Relaxed structures: Zn3In2Se6

In Zn3In2Se6, one Se atom in 18 (site 1 of 4) was replaced by S, Br or Sb. All runs used one cell of 33 atoms, in which the atoms and the lattice relaxed.

S substituting for Se (site 1 of 4) in Zn3In2Se6 (R3), 1 in 18, relaxed in r2SCAN (VASP):
33
Lattice="-3.4908 -6.0463 0 3.4908 -6.0463 0 0 0 19.9223" pbc="T T T"
Se 0 -8.062 0.75
Se 0 -4.031 0.736
Se 0 0 0.955
In 0 -8.062 3.37
In 0 -4.031 3.378
Se -1.046 -10.279 4.196
Se 2.443 -7.859 4.196
Se -1.398 -6.047 4.196
Zn -1.082 -5.935 6.645
Zn 2.19 -4.016 6.645
Zn -1.108 -2.142 6.645
Se 0 -8.062 7.423
Se 0 0 7.405
Se 0 -4.031 7.619
In 0 0 10.018
In 0 -8.062 10.072
Se -1.062 -5.844 10.877
Se 2.102 -4.044 10.877
Se -1.039 -2.204 10.877
Zn -1.031 -10.034 13.323
Zn 2.223 -7.969 13.323
Zn -1.192 -6.183 13.323
Se 0 -4.031 14.042
S 0 0 14.06
Se 0 -8.062 14.25
In 0 -4.031 16.647
In 0 0 16.608
Se -1.039 -9.879 17.449
Se 2.093 -8.053 17.449
Se -1.054 -6.253 17.449
Zn -1.305 -6.037 19.898
Zn 2.39 -4.158 19.898
Zn -1.085 -1.898 19.898

S substituting for Se (site 1 of 4) in Zn3In2Se6 (R3), 1 in 18, relaxed in PBEsol (VASP):
33
Lattice="-3.4574 -5.9884 0 3.4574 -5.9884 0 0 0 19.7509" pbc="T T T"
Se 0 -7.985 0.744
Se 0 -3.992 0.709
Se 0 0 0.999
In 0 -3.992 3.346
In 0 -7.985 3.358
Se -1.44 -5.985 4.152
Se 2.445 -4.243 4.152
Se -1.006 -1.749 4.152
Zn -1.067 -5.871 6.582
Zn 2.161 -3.977 6.582
Zn -1.094 -2.129 6.582
Se 0 -7.985 7.344
Se 0 0 7.339
Se 0 -3.992 7.601
In 0 0 9.945
In 0 -7.985 9.987
Se -1.021 -5.741 10.774
Se 2.024 -4.002 10.774
Se -1.004 -2.234 10.774
Zn -1.024 -9.934 13.201
Zn 2.201 -7.897 13.201
Zn -1.177 -6.123 13.201
Se 0 -3.992 13.924
S 0 0 13.92
Se 0 -7.985 14.165
In 0 -3.992 16.526
In 0 0 16.46
Se -0.996 -9.738 17.291
Se 2.017 -7.97 17.291
Se -1.021 -6.245 17.291
Zn -1.303 -5.982 19.722
Zn 2.375 -4.126 19.722
Zn -1.072 -1.869 19.722

S substituting for Se (site 1 of 4) in Zn3In2Se6 (R3), 1 in 18, relaxed in BEEF-vdW (VASP):
33
Lattice="-3.5532 -6.1544 0 3.5532 -6.1544 0 0 0 20.2853" pbc="T T T"
Se 0 -4.103 0.747
Se 0 -8.206 0.765
Se 0 0 0.999
In 0 -8.206 3.431
In 0 -4.103 3.431
Se -1.426 -6.153 4.268
Se 2.488 -4.313 4.268
Se -1.062 -1.843 4.268
Zn -1.086 -6.03 6.761
Zn 2.212 -4.08 6.761
Zn -1.126 -2.198 6.761
Se 0 0 7.539
Se 0 -8.206 7.558
Se 0 -4.103 7.784
In 0 0 10.197
In 0 -8.206 10.25
Se -1.08 -5.948 11.073
Se 2.138 -4.116 11.073
Se -1.058 -2.245 11.073
Zn -1.036 -10.208 13.564
Zn 2.251 -8.102 13.564
Zn -1.216 -6.308 13.564
Se 0 -4.103 14.299
S 0 0 14.322
Se 0 -8.206 14.535
In 0 -4.103 16.946
In 0 0 16.907
Se -1.054 -10.053 17.763
Se 2.127 -8.195 17.763
Se -1.073 -6.369 17.763
Zn -1.343 -6.143 20.259
Zn 2.438 -4.246 20.259
Zn -1.095 -1.92 20.259

Br substituting for Se (site 1 of 4) in Zn3In2Se6 (R3), 1 in 18, relaxed in r2SCAN (VASP):
33
Lattice="-3.5224 -6.101 0 3.5224 -6.101 0 0 0 20.1778" pbc="T T T"
Se 0 0 0.574
Se 0 -4.067 0.828
Se 0 -8.135 0.905
In 0 -4.067 3.511
In 0 -8.135 3.551
Se -1.447 -6.095 4.243
Se 2.479 -4.307 4.243
Se -1.032 -1.801 4.243
Zn -1.115 -5.984 6.701
Zn 2.218 -4.075 6.701
Zn -1.102 -2.143 6.701
Se 0 -8.135 7.429
Se 0 0 7.505
Se 0 -4.067 7.637
In 0 -8.135 10.081
In 0 0 10.142
Se -1.043 -5.894 10.918
Se 2.103 -4.057 10.918
Se -1.061 -2.251 10.918
Zn -1.189 -9.938 13.334
Zn 2.156 -8.263 13.334
Zn -0.967 -6.203 13.334
Se 0 -4.067 14.225
Br 0 0 14.159
Se 0 -8.135 14.383
In 0 -4.067 16.937
Se -1.048 -9.804 17.712
Se 1.97 -8.208 17.712
Se -0.922 -6.392 17.712
In 0 0 17.845
Zn -1.19 -10.11 20.16
Zn 2.306 -8.178 20.16
Zn -1.115 -6.116 20.16

Br substituting for Se (site 1 of 4) in Zn3In2Se6 (R3), 1 in 18, relaxed in PBEsol (VASP):
33
Lattice="-3.487 -6.0396 0 3.487 -6.0396 0 0 0 19.9175" pbc="T T T"
Se 0 0 0.587
Se 0 -4.026 0.799
Se 0 -8.053 0.902
In 0 -8.053 3.547
In 0 -4.026 3.489
Se -1.507 -6.033 4.18
Se 2.492 -4.328 4.18
Se -0.984 -1.718 4.18
Zn -1.116 -5.923 6.618
Zn 2.2 -4.045 6.618
Zn -1.084 -2.112 6.618
Se 0 -8.053 7.326
Se 0 0 7.43
Se 0 -4.026 7.575
In 0 -8.053 9.969
In 0 0 10.055
Se -0.991 -5.77 10.754
Se 2.006 -4.013 10.754
Se -1.015 -2.296 10.754
Zn -1.175 -9.847 13.159
Zn 2.141 -8.173 13.159
Zn -0.966 -6.138 13.159
Br 0 0 13.962
Se 0 -4.026 14.057
Se 0 -8.053 14.224
In 0 -4.026 16.748
Se -1 -9.656 17.444
Se 1.888 -8.117 17.444
Se -0.888 -6.386 17.444
In 0 0 17.624
Zn -1.174 -10.001 19.884
Zn 2.274 -8.095 19.884
Zn -1.1 -6.062 19.884

Br substituting for Se (site 1 of 4) in Zn3In2Se6 (R3), 1 in 18, relaxed in BEEF-vdW (VASP):
33
Lattice="-3.5918 -6.2212 0 3.5918 -6.2212 0 0 0 20.7054" pbc="T T T"
Se 0 0 0.576
Se 0 -8.295 0.928
Se 0 -4.147 0.876
In 0 -8.295 3.649
In 0 -4.147 3.629
Se -1.466 -6.213 4.373
Se 2.522 -4.384 4.373
Se -1.056 -1.845 4.373
Zn -1.134 -6.091 6.886
Zn 2.251 -4.158 6.886
Zn -1.116 -2.193 6.886
Se 0 -8.295 7.625
Se 0 0 7.698
Se 0 -4.147 7.862
In 0 -8.295 10.323
In 0 0 10.395
Se -1.061 -6.021 11.197
Se 2.153 -4.13 11.197
Se -1.092 -2.292 11.197
Zn -1.198 -10.11 13.651
Zn 2.171 -8.425 13.651
Zn -0.973 -6.35 13.651
Br 0 0 14.525
Se 0 -4.147 14.552
Se 0 -8.295 14.767
In 0 -4.147 17.291
Se -1.085 -10.059 18.177
Se 2.07 -8.353 18.177
Se -0.985 -6.473 18.177
In 0 0 18.415
Zn -1.234 -10.294 20.69
Zn 2.348 -8.364 20.69
Zn -1.114 -6.226 20.69

Sb substituting for Se (site 1 of 4) in Zn3In2Se6 (R3), 1 in 18, relaxed in r2SCAN (VASP):
33
Lattice="-3.5049 -6.0706 0 3.5049 -6.0706 0 0 0 20.2074" pbc="T T T"
Zn -1.3 -6.057 0.053
Zn 2.39 -4.168 0.053
Zn -1.09 -1.917 0.053
Se 0 -8.094 0.835
Se 0 -4.047 0.83
Se 0 0 1.008
In 0 -8.094 3.448
In 0 -4.047 3.463
Se -1.05 -10.319 4.272
Se 2.452 -7.891 4.272
Se -1.402 -6.072 4.272
Zn -1.094 -5.954 6.714
Zn 2.198 -4.042 6.714
Zn -1.104 -2.146 6.714
Se 0 -8.094 7.462
Se 0 0 7.516
Se 0 -4.047 7.68
In 0 -8.094 10.09
In 0 0 10.142
Se -1.026 -5.864 10.921
Se 2.086 -4.027 10.921
Se -1.061 -2.25 10.921
Zn -1.144 -9.956 13.374
Zn 2.184 -8.154 13.374
Zn -1.04 -6.173 13.374
Sb 0 0 14.226
Se 0 -4.047 14.283
Se 0 -8.094 14.383
In 0 -4.047 16.983
In 0 0 16.987
Se -1.065 -9.908 17.821
Se 2.103 -8.109 17.821
Se -1.039 -6.265 17.821

Sb substituting for Se (site 1 of 4) in Zn3In2Se6 (R3), 1 in 18, relaxed in PBEsol (VASP):
33
Lattice="-3.4709 -6.0117 0 3.4709 -6.0117 0 0 0 20.036" pbc="T T T"
Zn -1.292 -6 0.048
Zn 2.372 -4.13 0.048
Zn -1.08 -1.893 0.048
Se 0 -8.016 0.832
Se 0 -4.008 0.806
Se 0 0 1.043
In 0 -8.016 3.44
In 0 -4.008 3.434
Se -1.445 -6.008 4.229
Se 2.455 -4.259 4.229
Se -1.01 -1.756 4.229
Zn -1.086 -5.887 6.655
Zn 2.171 -4.008 6.655
Zn -1.085 -2.128 6.655
Se 0 -8.016 7.38
Se 0 0 7.459
Se 0 -4.008 7.662
In 0 -8.016 10.003
In 0 0 10.082
Se -0.98 -5.757 10.816
Se 2.005 -3.982 10.816
Se -1.025 -2.284 10.816
Zn -1.144 -9.845 13.25
Zn 2.156 -8.091 13.25
Zn -1.013 -6.11 13.25
Sb 0 0 14.079
Se 0 -4.008 14.17
Se 0 -8.016 14.298
In 0 0 16.831
In 0 -4.008 16.86
Se -1.021 -9.766 17.66
Se 2.027 -8.024 17.66
Se -1.006 -6.256 17.66

Sb substituting for Se (site 1 of 4) in Zn3In2Se6 (R3), 1 in 18, relaxed in BEEF-vdW (VASP):
33
Lattice="-3.5708 -6.1848 0 3.5708 -6.1848 0 0 0 20.5945" pbc="T T T"
Zn -1.34 -6.168 0.058
Zn 2.441 -4.262 0.058
Zn -1.101 -1.94 0.058
Se 0 -4.123 0.847
Se 0 -8.246 0.858
Se 0 0 1.06
In 0 -8.246 3.516
In 0 -4.123 3.522
Se -1.427 -6.183 4.353
Se 2.497 -4.329 4.353
Se -1.07 -1.858 4.353
Zn -1.099 -6.053 6.841
Zn 2.22 -4.11 6.841
Zn -1.121 -2.207 6.841
Se 0 -8.246 7.607
Se 0 0 7.651
Se 0 -4.123 7.857
In 0 -8.246 10.279
In 0 0 10.319
Se -1.044 -5.972 11.119
Se 2.123 -4.103 11.119
Se -1.079 -2.294 11.119
Zn -1.164 -10.137 13.621
Zn 2.22 -8.309 13.621
Zn -1.055 -6.293 13.621
Sb 0 0 14.489
Se 0 -4.123 14.569
Se 0 -8.246 14.66
In 0 -4.123 17.332
In 0 0 17.298
Se -1.079 -10.096 18.166
Se 2.142 -8.256 18.166
Se -1.062 -6.387 18.166
